Cu3SO4F (P-43m)

Cu3SO4F was modelled from Ag3SO4F (P-43m; itself a constructed crystal) by replacing Ag by Cu.

How was it computed?
r2SCAN: meta-GGA DFT (VASP), gave the structure
PBEsol: plane-wave DFT (VASP), relaxed for itself
LDA+U: plane-wave DFT (GPAW; U = 5.0 eV on Cu 3d), at the r2SCAN geometry

Computing times, on virtual CPUs of a shared Intel Xeon server
Method | k-points | One run
r2SCAN (VASP) | 6×6×6 | not given
PBEsol (VASP) | 6×6×6 | not given
LDA+U (GPAW) | 6×6×6 | 59 s on 2 CPUs
TPSS (VASP) | 6×6×6 | not given
MGGAC (VASP) | 6×6×6 | not given
One run is the wall time to compute the 9-atom cell from scratch, at fixed geometry with those k-points, plus any analysis of its bands, orbitals and charges, which differs between methods.

A machine-learned potential finds that this structure, once disturbed, distorts and gains at least 100 meV per atom. The formation energy's elemental references include the S8 molecule. The density of states is a broadened average over interpolated bands, and can be 20% or more from the value at the Fermi level itself.

Where are the atoms?
data_Cu3SO4F
_symmetry_space_group_name_H-M 'P-43m'
_symmetry_Int_Tables_number 215
_cell_length_a 4.633
_cell_length_b 4.633
_cell_length_c 4.633
_cell_angle_alpha 90
_cell_angle_beta 90
_cell_angle_gamma 90
loop_
_atom_site_label
_atom_site_fract_x
_atom_site_fract_y
_atom_site_fract_z
O1 0.1848 0.1848 0.1848
F1 0.5 0.5 0.5
S1 0 0 0
Cu1 0 0.5 0.5

What does the calculation predict?
Property | Method and value
Band gap (eV) | r2SCAN gives 0.00, PBEsol gives 0.00, LDA+U gives 0.90
Formation energy (eV/atom) | r2SCAN gives −0.910, PBEsol gives −0.785
Volume per atom (Å³) | r2SCAN gives 11.05, PBEsol gives 10.88
Density of states at E_F (states/eV per atom) | r2SCAN gives 0.55, PBEsol gives 0.69

It has no band gap in r2SCAN, and the states at the Fermi level are mainly Cu d.

What is known of its stability?
At 0 K, local-orbital PBEsol in the program SIESTA finds it unstable against strain.